Relaxed structures from a DFT study of the reaction Si-H + HF → Si-F + H2 of one molecule with one Si-H bond in hydrogenated amorphous silicon, with 10% H (modelled as H12Si108)

They can include metastable forms, forms that only their symmetry keeps from distorting, and reference structures, such as a clean host or a free molecule. Many lattices were held, and may come from another functional. Learned potentials proposed many of the starting structures, and made any amorphous part.

A cell of the film with the gas or its products, at a minimum along the reaction's path (1 F, 13 H and 108 Si atoms), relaxed in r2SCAN+rVV10:
122
Lattice="13.0923 -0.1068 0.4186 -0.1023 13.1515 -0.1951 0.4196 -0.1973 13.6696" pbc="T T T"
H 3.517 3.248 0.286
Si 2.095 5.941 0.334
H 6.94 0.426 0.422
Si 9.208 2.6 0.401
Si 8.851 10.106 0.539
Si 12.305 4.652 0.568
Si 4.532 8.448 0.614
Si 4.964 10.751 0.638
Si 9.532 12.258 1.102
Si 3.602 4.309 1.333
Si 5.901 5.008 1.315
Si 11.382 2.644 1.356
Si 0.179 6.28 1.679
Si 3.117 11.721 1.691
Si 11.793 12.299 1.709
Si 6.861 10.546 1.818
Si 7.876 3.819 1.87
Si 12.939 10.153 1.926
Si 9.316 5.731 2.013
Si 7.831 7.484 1.958
Si 9.689 8.89 2.32
Si 11.906 8.145 2.584
Si 4.331 7.889 2.894
Si 8.093 12.125 2.893
Si 3.33 0.603 3.13
Si 6.124 6.456 3.146
Si 1.478 10.749 3.103
Si 2.836 2.994 3.274
Si 11.7 2.518 3.691
Si 5.86 9.462 3.694
Si 1.229 12.933 3.95
Si 12.15 0.192 4.031
Si 0.79 5.952 3.952
Si 7.806 2.901 4.059
Si 9.287 10.487 4.054
Si 0.618 3.584 4.194
Si 10.036 5.951 4.329
Si 7.377 0.626 4.48
Si 2.759 7.307 4.535
Si 5.059 0.102 4.794
Si 9.932 3.668 4.848
Si 11.992 7.241 4.769
Si 1.61 9.302 4.967
Si 7.731 9.133 5.148
Si 4.931 10.983 5.247
Si 10.652 12.007 5.234
Si 3.844 3.285 5.387
Si 6.374 6.071 5.434
Si 6.208 3.781 5.523
Si 8.52 7.056 5.853
Si 1.997 12.766 6.132
Si 8.801 0.012 6.269
Si 4.32 6.811 6.388
Si 2.891 10.631 6.352
Si 3.903 1.178 6.504
Si 12.674 8.712 6.495
Si 6.437 10.128 6.81
Si 12.933 3.309 6.915
Si 3.149 4.844 7.032
Si 11.644 10.831 7.019
Si 10.568 3.492 7.079
Si 0.14 12.519 7.449
Si 8.983 1.871 7.681
Si 6.964 3.187 7.664
Si 0.898 5.184 7.744
Si 7.926 11.639 7.671
Si 5.46 8.299 7.969
Si 9.233 7.856 8.093
Si 9.679 10.216 8.239
Si 13.075 1.527 8.42
Si 5.178 1.864 8.365
Si 13.028 7.216 8.368
Si 2.475 10.131 8.659
H 4.538 6.17 8.796
H 7.507 12.475 8.826
Si 3.634 3.501 8.908
Si 10.293 4.66 9.124
Si 7.254 7.201 9.216
H 5.326 12.016 9.331
H 5.49 0.881 9.43
Si 1.66 2.397 9.448
Si 10.93 6.864 9.446
Si 1.074 11.829 9.45
Si 6.814 4.876 9.461
Si 1.362 8.227 9.583
Si 4.316 9.242 9.732
Si 9.211 1.538 9.963
Si 0.76 4.458 10.118
Si 4.515 5.36 10.073
Si 11.55 1.513 10.185
H 7.115 10.776 10.429
Si 5.643 11.004 10.373
H 3.699 0.28 10.467
Si 8.584 3.815 10.529
Si 10.022 10.721 10.493
Si 2.238 0.522 10.667
Si 11.636 3.71 10.801
Si 3.337 7.383 10.791
Si 12.303 11.005 11.077
Si 9.309 12.885 11.279
Si 7.346 7.842 11.574
H 6.286 8.891 11.737
Si 13.071 8.913 11.812
Si 11.134 7.497 11.872
Si 11.736 -0.006 12.018
F 6.059 2.262 12.006
Si 9.355 9.016 12.027
H 5.736 1.419 12.284
H 2.126 3.071 12.444
Si 9.927 4.019 12.413
Si 1.488 4.421 12.37
Si 4.831 11.72 12.404
H 5.24 0.017 12.887
Si 1.937 0.506 12.953
Si 3.056 7.785 13.076
Si 1.417 9.486 13.202
Si 2.613 11.518 13.169
Si 8.777 0.293 13.608
Si 10.894 5.762 13.575
H 2.941 1.328 13.691
Si 6.823 6.861 13.741
Si 12.822 0.606 13.997

A cell of the film with the gas or its products, at a minimum along the reaction's path (1 F, 13 H and 108 Si atoms), relaxed in r2SCAN+rVV10:
122
Lattice="13.0923 -0.1068 0.4186 -0.1023 13.1515 -0.1951 0.4196 -0.1973 13.6696" pbc="T T T"
H 2.439 1.627 0.126
Si 6.375 7.142 0.099
H 3.492 3.334 0.317
H 6.909 0.47 0.392
Si 12.332 0.902 0.378
Si 9.16 2.673 0.429
Si 2.061 6.028 0.369
Si 8.818 10.188 0.549
Si 12.278 4.724 0.606
Si 4.508 8.54 0.637
Si 4.899 10.85 0.639
Si 9.503 12.336 1.126
Si 11.321 2.735 1.401
Si 3.569 4.392 1.369
Si 5.866 5.098 1.351
Si 0.144 6.36 1.716
Si 11.76 12.375 1.747
Si 6.812 10.649 1.807
Si 3.069 11.79 1.769
Si 7.838 3.902 1.896
Si 9.289 5.808 2.035
Si 7.802 7.559 1.983
Si 12.895 10.216 1.988
Si 9.651 8.973 2.337
Si 11.859 8.214 2.634
Si 4.303 7.975 2.916
Si 8.057 12.203 2.911
Si 3.308 0.678 3.181
Si 6.096 6.544 3.178
Si 1.431 10.813 3.168
Si 2.81 3.068 3.311
Si 11.67 2.597 3.729
Si 5.837 9.55 3.693
Si 0.766 6.031 3.986
Si 1.199 13.008 3.991
Si 12.125 0.273 4.063
Si 7.78 2.98 4.085
Si 9.262 10.57 4.07
Si 0.593 3.663 4.227
Si 10.014 6.019 4.351
Si 7.357 0.705 4.505
Si 2.74 7.385 4.564
Si 5.044 0.182 4.837
Si 11.964 7.309 4.816
Si 9.904 3.743 4.881
Si 1.594 9.372 5.021
Si 7.71 9.197 5.141
Si 4.914 11.056 5.265
Si 10.637 12.08 5.259
Si 3.821 3.359 5.423
Si 6.352 6.15 5.465
Si 6.185 3.858 5.551
Si 8.504 7.129 5.864
Si 1.982 12.835 6.169
Si 8.786 0.084 6.29
Si 4.298 6.891 6.422
Si 2.887 10.704 6.394
Si 3.88 1.251 6.546
Si 12.661 8.784 6.536
Si 6.429 10.185 6.806
Si 12.914 3.387 6.949
Si 11.648 10.912 7.042
Si 10.547 3.564 7.109
Si 3.128 4.923 7.064
Si 0.14 12.592 7.5
Si 8.971 1.935 7.706
Si 6.946 3.24 7.684
Si 7.918 11.696 7.671
Si 0.88 5.267 7.775
Si 5.468 8.36 8
Si 9.241 7.909 8.1
Si 9.694 10.286 8.245
Si 5.149 1.947 8.404
Si 13.035 7.305 8.41
Si 13.065 1.603 8.454
Si 2.522 10.225 8.719
H 4.53 6.254 8.833
H 7.455 12.488 8.839
Si 3.606 3.587 8.945
Si 10.288 4.729 9.154
Si 7.268 7.207 9.225
H 7.212 9.724 9.328
H 5.187 12.136 9.332
H 5.466 0.993 9.495
Si 1.63 2.491 9.494
Si 6.797 4.912 9.475
Si 10.933 6.934 9.471
Si 1.104 11.921 9.5
Si 1.374 8.324 9.626
Si 4.381 9.327 9.8
H 7.678 9.849 9.902
Si 9.203 1.594 9.985
Si 4.501 5.442 10.109
Si 11.542 1.58 10.219
Si 0.734 4.554 10.151
Si 10.061 10.797 10.5
Si 5.397 11.274 10.522
H 3.677 0.458 10.572
Si 8.579 3.877 10.553
Si 2.207 0.638 10.746
Si 11.62 3.775 10.838
Si 3.34 7.48 10.832
F 6.97 11.479 10.953
Si 12.326 11.087 11.112
Si 9.433 -0.205 11.495
Si 7.353 7.873 11.589
H 6.297 8.938 11.685
Si 13.062 8.987 11.85
Si 11.128 7.57 11.898
Si 9.354 9.091 12.037
Si 11.733 0.071 12.052
Si 9.908 4.092 12.447
Si 1.46 4.506 12.404
H 2.115 3.164 12.47
Si 4.593 11.945 12.536
H 5.078 0.213 13.004
Si 1.857 0.634 13.031
Si 3.03 7.871 13.114
Si 1.368 9.55 13.265
Si 2.443 11.639 13.314
Si 8.755 0.358 13.611
Si 10.874 5.84 13.603

A cell of the film after the reaction, with the volatile product taken out (1 F, 11 H and 108 Si atoms), relaxed in r2SCAN+rVV10:
120
Lattice="13.0923 -0.1068 0.4186 -0.1023 13.1515 -0.1951 0.4196 -0.1973 13.6696" pbc="T T T"
H 2.487 1.618 0.075
Si 6.384 7.14 0.109
H 3.502 3.337 0.322
Si 9.183 2.682 0.443
Si 2.068 6.026 0.377
H 6.918 0.501 0.451
Si 12.277 4.739 0.611
Si 4.513 8.538 0.642
Si 8.826 10.193 0.575
Si 4.938 10.844 0.652
Si 9.511 12.342 1.141
Si 11.354 2.732 1.399
Si 3.578 4.395 1.374
Si 5.877 5.098 1.362
Si 0.152 6.366 1.72
Si 3.097 11.8 1.738
Si 11.771 12.383 1.748
Si 6.831 10.639 1.844
Si 7.853 3.906 1.911
Si 7.807 7.571 1.997
Si 12.916 10.236 1.967
Si 9.291 5.818 2.054
Si 9.663 8.978 2.357
Si 11.88 8.231 2.625
Si 4.303 7.98 2.924
Si 8.066 12.21 2.927
Si 1.452 10.831 3.146
Si 3.307 0.684 3.171
Si 6.098 6.551 3.187
Si 2.812 3.075 3.313
Si 11.675 2.603 3.732
Si 5.834 9.551 3.722
Si 0.764 6.038 3.992
Si 1.204 13.016 3.99
Si 12.127 0.276 4.07
Si 7.781 2.987 4.099
Si 9.261 10.573 4.09
Si 0.593 3.67 4.233
Si 10.01 6.036 4.369
Si 7.352 0.712 4.515
Si 2.734 7.394 4.57
Si 5.035 0.186 4.834
Si 11.966 7.326 4.809
Si 9.907 3.754 4.888
Si 1.581 9.385 5.007
Si 7.704 9.217 5.179
Si 4.907 11.065 5.282
Si 10.628 12.091 5.271
Si 3.818 3.368 5.426
Si 6.348 6.159 5.473
Si 6.183 3.868 5.561
Si 8.494 7.143 5.892
Si 1.971 12.847 6.172
Si 8.776 0.094 6.302
Si 4.294 6.899 6.424
Si 2.866 10.713 6.388
Si 3.877 1.259 6.543
Si 12.644 8.798 6.536
Si 6.416 10.212 6.844
Si 12.909 3.393 6.955
Si 10.542 3.575 7.118
Si 3.119 4.932 7.065
Si 11.615 10.917 7.061
Si 8.961 1.952 7.717
Si 6.94 3.268 7.7
Si 7.892 11.733 7.709
Si 0.869 5.271 7.783
Si 13.208 12.495 7.911
Si 5.442 8.383 8.006
Si 9.204 7.951 8.132
Si 9.651 10.314 8.285
Si 5.151 1.951 8.402
Si 12.993 7.3 8.405
Si 13.05 1.61 8.458
Si 2.448 10.21 8.693
H 4.52 6.25 8.83
H 7.434 12.595 8.827
Si 3.602 3.586 8.936
Si 10.269 4.745 9.162
Si 7.231 7.282 9.257
H 5.238 12.066 9.314
H 5.462 0.989 9.488
Si 1.63 2.483 9.489
Si 6.793 4.958 9.495
Si 10.897 6.952 9.488
Si 1.062 11.919 9.493
Si 1.323 8.309 9.624
Si 4.272 9.284 9.77
Si 9.189 1.612 9.999
Si 4.484 5.439 10.105
Si 11.529 1.597 10.226
Si 0.735 4.546 10.156
Si 5.479 11.105 10.421
H 3.679 0.393 10.518
Si 10.021 10.807 10.535
F 7.095 10.884 10.497
Si 8.564 3.895 10.569
Si 2.217 0.616 10.715
Si 11.612 3.795 10.84
Si 3.287 7.443 10.83
Si 12.294 11.093 11.118
Si 9.408 -0.187 11.517
Si 7.323 7.924 11.612
H 6.232 8.938 11.773
Si 11.108 7.585 11.916
Si 13.047 9 11.86
Si 11.722 0.084 12.061
Si 9.331 9.107 12.062
Si 1.459 4.508 12.411
H 2.095 3.158 12.484
Si 9.906 4.102 12.456
Si 4.778 11.886 12.464
H 5.21 0.172 12.899
Si 1.907 0.601 13.002
Si 3.033 7.867 13.115
Si 1.397 9.571 13.246
Si 2.574 11.614 13.228
Si 8.757 0.373 13.643
Si 10.868 5.849 13.616
Si 12.796 0.696 14.041

A cell of the film with the gas or its products, at a minimum along the reaction's path (1 F, 13 H and 108 Si atoms), relaxed in r2SCAN+rVV10:
122
Lattice="13.0923 -0.1068 0.4186 -0.1023 13.1515 -0.1951 0.4196 -0.1973 13.6696" pbc="T T T"
H 3.523 3.242 0.294
Si 2.095 5.939 0.346
H 6.933 0.425 0.428
Si 9.208 2.597 0.413
Si 12.305 4.651 0.581
Si 4.532 8.447 0.625
Si 8.849 10.108 0.553
Si 4.964 10.747 0.642
Si 9.529 12.26 1.115
Si 3.603 4.303 1.339
Si 5.901 5.006 1.326
Si 11.383 2.642 1.367
Si 0.179 6.279 1.691
Si 3.119 11.716 1.702
Si 11.79 12.297 1.72
Si 6.856 10.545 1.83
Si 7.876 3.819 1.881
Si 12.938 10.151 1.936
Si 9.316 5.731 2.026
Si 7.829 7.484 1.97
Si 9.688 8.889 2.332
Si 11.906 8.144 2.595
Si 4.33 7.887 2.904
Si 8.09 12.123 2.906
Si 3.33 0.599 3.14
Si 1.477 10.747 3.113
Si 6.122 6.455 3.156
Si 2.837 2.99 3.284
Si 11.699 2.517 3.702
Si 5.859 9.459 3.706
Si 12.149 0.19 4.042
Si 0.789 5.95 3.964
Si 1.228 12.931 3.959
Si 7.806 2.9 4.07
Si 9.287 10.486 4.066
Si 0.618 3.582 4.205
Si 10.035 5.95 4.341
Si 7.376 0.625 4.492
Si 2.758 7.307 4.544
Si 5.059 0.099 4.804
Si 11.991 7.239 4.781
Si 9.931 3.667 4.859
Si 1.607 9.3 4.976
Si 7.73 9.132 5.16
Si 10.651 12.007 5.246
Si 4.929 10.98 5.258
Si 3.842 3.284 5.399
Si 6.372 6.072 5.445
Si 6.208 3.782 5.533
Si 8.519 7.055 5.866
Si 1.988 12.757 6.143
Si 8.8 0.01 6.282
Si 4.319 6.815 6.396
Si 2.889 10.626 6.363
Si 3.892 1.17 6.509
Si 12.672 8.711 6.506
Si 6.436 10.128 6.821
Si 12.932 3.308 6.925
Si 3.142 4.85 7.036
Si 11.641 10.831 7.031
Si 10.568 3.492 7.09
Si 8.986 1.869 7.694
Si 6.976 3.199 7.674
Si 7.924 11.639 7.684
Si 0.893 5.186 7.755
Si 13.227 12.411 7.882
Si 5.457 8.302 7.98
Si 9.233 7.858 8.104
Si 9.677 10.216 8.251
Si 13.074 1.527 8.432
Si 5.173 1.89 8.351
Si 13.025 7.218 8.38
Si 2.473 10.13 8.671
H 4.539 6.178 8.801
H 7.505 12.476 8.838
Si 3.624 3.517 8.916
Si 10.293 4.66 9.135
Si 7.254 7.208 9.227
H 5.328 12.015 9.35
H 5.489 0.926 9.451
Si 1.659 2.397 9.462
Si 6.817 4.886 9.473
Si 10.927 6.865 9.46
Si 1.073 11.829 9.462
Si 1.359 8.227 9.595
Si 4.316 9.246 9.743
Si 9.21 1.538 9.977
Si 0.759 4.459 10.129
Si 4.517 5.37 10.08
Si 11.55 1.512 10.2
H 7.111 10.769 10.435
Si 5.639 11.005 10.399
H 3.694 0.275 10.475
Si 8.584 3.821 10.543
Si 10.021 10.721 10.505
Si 2.234 0.522 10.685
Si 11.635 3.71 10.813
Si 3.336 7.389 10.802
H 5.545 1.821 11.029
Si 12.302 11.004 11.089
Si 9.311 12.884 11.296
Si 7.345 7.844 11.586
F 5.755 2.375 11.759
H 6.284 8.891 11.75
Si 13.071 8.914 11.826
Si 11.133 7.498 11.886
Si 11.737 -0.007 12.031
Si 9.353 9.018 12.041
Si 9.928 4.019 12.428
Si 1.488 4.42 12.382
Si 4.846 11.75 12.427
H 2.127 3.071 12.453
H 5.257 0.037 12.885
Si 1.942 0.502 12.973
Si 3.055 7.783 13.089
Si 1.42 9.488 13.214
Si 2.625 11.514 13.175
Si 8.77 0.292 13.622
Si 10.894 5.763 13.589
H 2.94 1.331 13.708
Si 6.822 6.858 13.753
Si 12.826 0.603 14.01

A cell of the film with the gas or its products, at a minimum along the reaction's path (1 F, 13 H and 108 Si atoms), relaxed in r2SCAN+rVV10:
122
Lattice="13.0923 -0.1068 0.4186 -0.1023 13.1515 -0.1951 0.4196 -0.1973 13.6696" pbc="T T T"
H 3.526 3.241 0.273
Si 2.1 5.933 0.323
H 6.948 0.41 0.416
Si 9.212 2.592 0.392
Si 8.856 10.098 0.53
Si 12.31 4.645 0.559
Si 4.536 8.441 0.604
Si 4.968 10.744 0.628
Si 9.539 12.249 1.093
Si 11.386 2.637 1.346
Si 3.608 4.301 1.321
Si 5.906 5.001 1.306
Si 0.185 6.272 1.669
Si 3.121 11.714 1.681
Si 11.799 12.291 1.7
Si 6.866 10.539 1.808
Si 7.88 3.812 1.86
Si 7.835 7.478 1.949
Si 12.944 10.145 1.916
Si 9.32 5.724 2.003
Si 9.694 8.882 2.311
Si 11.912 8.137 2.574
Si 4.335 7.883 2.884
Si 8.098 12.118 2.883
Si 3.335 0.595 3.121
Si 6.128 6.449 3.136
Si 1.483 10.741 3.093
Si 2.841 2.987 3.264
Si 11.705 2.511 3.681
Si 5.865 9.455 3.684
Si 0.795 5.945 3.942
Si 1.234 12.926 3.94
Si 12.155 0.185 4.021
Si 7.811 2.894 4.049
Si 9.292 10.48 4.044
Si 0.623 3.577 4.184
Si 10.041 5.943 4.319
Si 7.381 0.619 4.469
Si 2.764 7.3 4.526
Si 5.064 0.095 4.785
Si 9.937 3.66 4.838
Si 11.997 7.233 4.76
Si 1.615 9.295 4.957
Si 7.736 9.126 5.138
Si 4.936 10.976 5.237
Si 10.656 12 5.224
Si 3.848 3.278 5.377
Si 6.378 6.064 5.425
Si 6.213 3.774 5.513
Si 8.524 7.049 5.843
Si 2.002 12.759 6.122
Si 8.806 0.004 6.259
Si 2.896 10.624 6.342
Si 4.325 6.805 6.378
Si 3.907 1.171 6.495
Si 12.679 8.705 6.485
Si 6.442 10.12 6.8
Si 12.938 3.302 6.905
Si 3.153 4.838 7.022
Si 11.648 10.824 7.009
Si 10.572 3.485 7.069
Si 0.144 12.512 7.439
Si 8.988 1.864 7.671
Si 6.969 3.18 7.654
Si 0.902 5.177 7.734
Si 7.931 11.632 7.661
Si 5.465 8.293 7.96
Si 9.238 7.849 8.083
Si 9.683 10.209 8.229
Si 13.081 1.52 8.41
Si 5.182 1.859 8.356
Si 13.033 7.209 8.358
Si 2.48 10.124 8.65
H 4.545 6.163 8.785
H 7.511 12.468 8.816
Si 3.638 3.496 8.898
Si 10.298 4.652 9.113
Si 7.259 7.194 9.207
H 5.331 12.013 9.322
H 5.493 0.878 9.424
Si 1.665 2.39 9.438
Si 10.935 6.856 9.436
Si 1.078 11.822 9.44
Si 6.82 4.869 9.452
Si 1.367 8.22 9.573
Si 4.322 9.237 9.723
Si 9.217 1.53 9.953
Si 0.764 4.451 10.107
Si 4.52 5.355 10.063
Si 11.556 1.505 10.175
H 7.119 10.773 10.422
Si 5.647 11.001 10.364
H 3.703 0.273 10.459
Si 8.59 3.808 10.52
Si 10.027 10.714 10.483
Si 2.242 0.516 10.658
Si 11.641 3.702 10.791
Si 3.342 7.378 10.781
Si 12.308 10.998 11.067
Si 9.314 12.878 11.269
Si 7.351 7.835 11.564
H 6.291 8.885 11.727
Si 13.075 8.906 11.803
Si 11.139 7.489 11.862
Si 11.741 -0.013 12.008
Si 9.36 9.009 12.017
F 6.214 2.238 12.115
H 5.836 1.412 12.372
H 2.129 3.064 12.434
Si 9.932 4.011 12.404
Si 1.492 4.414 12.359
Si 4.835 11.716 12.396
H 5.238 0.015 12.88
Si 1.94 0.499 12.944
Si 3.061 7.777 13.066
Si 1.422 9.478 13.193
Si 2.617 11.511 13.159
Si 8.785 0.284 13.599
Si 10.898 5.754 13.566
H 2.943 1.319 13.684
Si 6.828 6.854 13.732
Si 12.826 0.598 13.988

A cell of the film with the gas or its products, at a minimum along the reaction's path (1 F, 13 H and 108 Si atoms), relaxed in r2SCAN+rVV10:
122
Lattice="13.0923 -0.1068 0.4186 -0.1023 13.1515 -0.1951 0.4196 -0.1973 13.6696" pbc="T T T"
H 2.533 1.576 0.087
Si 6.415 7.105 0.142
H 3.545 3.305 0.32
Si 2.109 5.997 0.377
H 6.955 0.474 0.483
Si 9.227 2.644 0.458
Si 12.323 4.699 0.623
Si 8.858 10.156 0.605
Si 4.541 8.489 0.688
Si 4.959 10.781 0.819
Si 9.537 12.307 1.17
Si 11.403 2.689 1.408
Si 3.611 4.361 1.376
Si 5.915 5.053 1.383
Si 0.197 6.329 1.731
Si 3.092 11.762 1.794
Si 11.799 12.346 1.762
Si 7.893 3.861 1.929
Si 6.888 10.576 1.921
Si 7.848 7.528 2.022
Si 12.937 10.199 1.979
Si 9.331 5.773 2.074
Si 9.702 8.937 2.381
Si 11.917 8.187 2.639
Si 4.344 7.923 2.959
Si 8.111 12.171 2.973
Si 3.334 0.656 3.2
Si 6.143 6.501 3.212
Si 1.443 10.799 3.181
Si 2.839 3.048 3.313
Si 11.704 2.569 3.745
Si 5.886 9.481 3.775
Si 0.799 5.998 4.006
Si 1.222 12.994 4.01
Si 12.151 0.245 4.082
Si 7.812 2.946 4.119
Si 9.311 10.53 4.123
Si 0.623 3.632 4.247
Si 10.046 5.993 4.389
Si 7.381 0.672 4.551
Si 2.765 7.355 4.588
Si 12 7.284 4.825
Si 5.06 0.149 4.869
Si 9.937 3.713 4.907
Si 1.601 9.337 5.018
Si 7.761 9.17 5.221
Si 4.938 11.012 5.299
Si 10.669 12.059 5.296
Si 3.842 3.364 5.42
Si 6.386 6.13 5.499
Si 6.213 3.843 5.57
Si 8.539 7.093 5.925
Si 2.004 12.821 6.18
Si 8.814 0.059 6.335
Si 4.33 6.883 6.442
Si 2.878 10.667 6.388
Si 3.894 1.272 6.55
Si 12.676 8.754 6.552
Si 6.462 10.176 6.864
Si 12.938 3.359 6.969
Si 10.572 3.536 7.137
Si 3.128 4.931 7.055
Si 11.669 10.881 7.073
Si 0.154 12.574 7.506
H 4.73 12.178 7.641
Si 8.982 1.922 7.743
Si 6.978 3.266 7.709
Si 7.968 11.67 7.734
Si 0.889 5.248 7.789
Si 5.48 8.358 8.028
H 4.174 12.322 8.12
Si 9.253 7.897 8.161
Si 9.714 10.247 8.289
Si 5.159 2.005 8.402
Si 13.028 7.275 8.431
Si 13.086 1.581 8.478
Si 2.483 10.183 8.709
H 4.574 6.243 8.836
Si 3.613 3.616 8.929
H 7.648 12.496 8.919
Si 10.311 4.706 9.184
Si 7.268 7.261 9.283
H 5.439 1.116 9.54
Si 1.677 2.453 9.501
Si 6.827 4.939 9.517
Si 10.941 6.909 9.52
Si 1.091 11.89 9.507
Si 1.373 8.286 9.64
Si 4.345 9.323 9.78
F 5.647 12.241 9.753
Si 9.222 1.586 10.024
Si 4.521 5.441 10.117
Si 11.563 1.56 10.243
Si 0.768 4.511 10.167
H 3.722 0.333 10.521
Si 10.045 10.768 10.546
Si 8.598 3.871 10.588
H 7.242 10.605 10.606
Si 2.267 0.578 10.725
Si 5.785 10.905 10.659
Si 3.358 7.464 10.835
Si 11.649 3.755 10.864
Si 12.323 11.057 11.134
Si 9.429 -0.22 11.534
Si 7.359 7.887 11.645
H 6.269 8.92 11.818
Si 11.148 7.548 11.942
Si 13.087 8.967 11.875
Si 11.752 0.042 12.075
Si 9.368 9.07 12.091
Si 1.5 4.474 12.417
H 2.141 3.127 12.493
Si 9.94 4.069 12.475
Si 4.905 11.745 12.598
H 5.341 0.045 12.918
Si 1.966 0.545 13.012
Si 3.075 7.842 13.127
Si 2.648 11.559 13.243
Si 1.435 9.539 13.265
Si 10.91 5.809 13.639
Si 8.79 0.337 13.668
Si 12.846 0.648 14.051

A cell of the film after the reaction, with the volatile product taken out (1 F, 11 H and 108 Si atoms), relaxed in r2SCAN+rVV10:
120
Lattice="13.0923 -0.1068 0.4186 -0.1023 13.1515 -0.1951 0.4196 -0.1973 13.6696" pbc="T T T"
H 2.524 1.581 0.103
Si 6.422 7.124 0.135
Si 12.419 0.849 0.397
H 3.544 3.3 0.353
Si 2.111 5.989 0.407
H 6.962 0.474 0.496
Si 9.229 2.648 0.473
Si 12.321 4.702 0.637
Si 8.87 10.16 0.61
Si 4.55 8.513 0.671
Si 4.987 10.817 0.692
Si 9.554 12.309 1.176
Si 11.402 2.692 1.426
Si 3.622 4.36 1.403
Si 5.92 5.068 1.38
Si 0.194 6.328 1.748
Si 3.138 11.774 1.757
Si 11.815 12.347 1.781
Si 7.894 3.872 1.938
Si 6.876 10.601 1.885
Si 7.853 7.54 2.021
Si 12.964 10.204 1.992
Si 9.333 5.783 2.08
Si 9.71 8.944 2.39
Si 11.928 8.197 2.649
Si 4.346 7.95 2.951
Si 8.111 12.175 2.964
Si 3.353 0.65 3.203
Si 6.14 6.52 3.205
Si 1.501 10.8 3.172
Si 2.858 3.038 3.345
Si 11.72 2.566 3.76
Si 5.876 9.517 3.761
Si 0.808 6.001 4.02
Si 1.253 12.982 4.027
Si 12.173 0.24 4.103
Si 7.823 2.95 4.127
Si 9.305 10.537 4.127
Si 0.637 3.633 4.263
Si 10.055 6 4.395
Si 7.396 0.675 4.552
Si 2.777 7.36 4.593
Si 12.011 7.291 4.833
Si 5.08 0.15 4.869
Si 9.95 3.717 4.914
Si 1.631 9.352 5.036
Si 7.745 9.18 5.216
Si 4.952 11.031 5.322
Si 10.671 12.058 5.306
Si 3.862 3.325 5.461
Si 6.39 6.125 5.491
Si 6.224 3.836 5.585
Si 8.537 7.103 5.918
Si 2.023 12.811 6.21
Si 8.817 0.058 6.344
Si 4.338 6.865 6.444
Si 2.913 10.674 6.428
Si 3.933 1.218 6.591
Si 12.693 8.76 6.559
Si 6.457 10.175 6.883
Si 12.948 3.354 6.983
Si 10.583 3.538 7.145
Si 3.152 4.905 7.08
Si 11.668 10.879 7.087
Si 0.164 12.563 7.524
Si 8.994 1.923 7.75
Si 6.984 3.255 7.726
Si 7.95 11.682 7.749
Si 0.907 5.236 7.806
Si 5.474 8.343 8.036
Si 9.247 7.903 8.16
Si 9.704 10.259 8.303
Si 5.201 1.947 8.444
Si 13.031 7.263 8.43
Si 13.091 1.571 8.488
Si 2.492 10.169 8.734
Si 3.636 3.564 8.944
H 4.563 6.216 8.862
H 7.572 12.514 8.919
Si 10.313 4.705 9.192
Si 7.268 7.256 9.286
F 5.243 12.002 9.254
Si 1.676 2.446 9.511
Si 6.833 4.931 9.532
Si 10.939 6.91 9.516
Si 1.105 11.879 9.526
H 5.532 1.08 9.594
Si 1.361 8.272 9.646
Si 4.302 9.22 9.812
Si 9.228 1.583 10.031
Si 4.52 5.398 10.133
Si 0.779 4.508 10.183
Si 11.568 1.559 10.254
H 7.098 10.802 10.415
Si 5.62 10.973 10.462
H 3.724 0.357 10.55
Si 8.605 3.865 10.599
Si 10.048 10.771 10.557
Si 2.264 0.581 10.74
Si 11.657 3.756 10.87
Si 3.315 7.385 10.861
Si 12.327 11.057 11.146
Si 9.429 -0.22 11.545
Si 7.363 7.913 11.637
H 6.309 8.978 11.791
Si 11.15 7.547 11.942
Si 13.086 8.965 11.885
Si 11.751 0.042 12.088
Si 9.377 9.073 12.096
Si 1.503 4.471 12.438
H 2.139 3.121 12.512
Si 9.95 4.067 12.484
Si 4.87 11.823 12.47
H 5.305 0.113 12.878
Si 1.953 0.558 13.024
Si 3.071 7.83 13.143
Si 2.648 11.574 13.23
Si 1.444 9.543 13.266
Si 10.911 5.812 13.645
Si 8.797 0.34 13.681
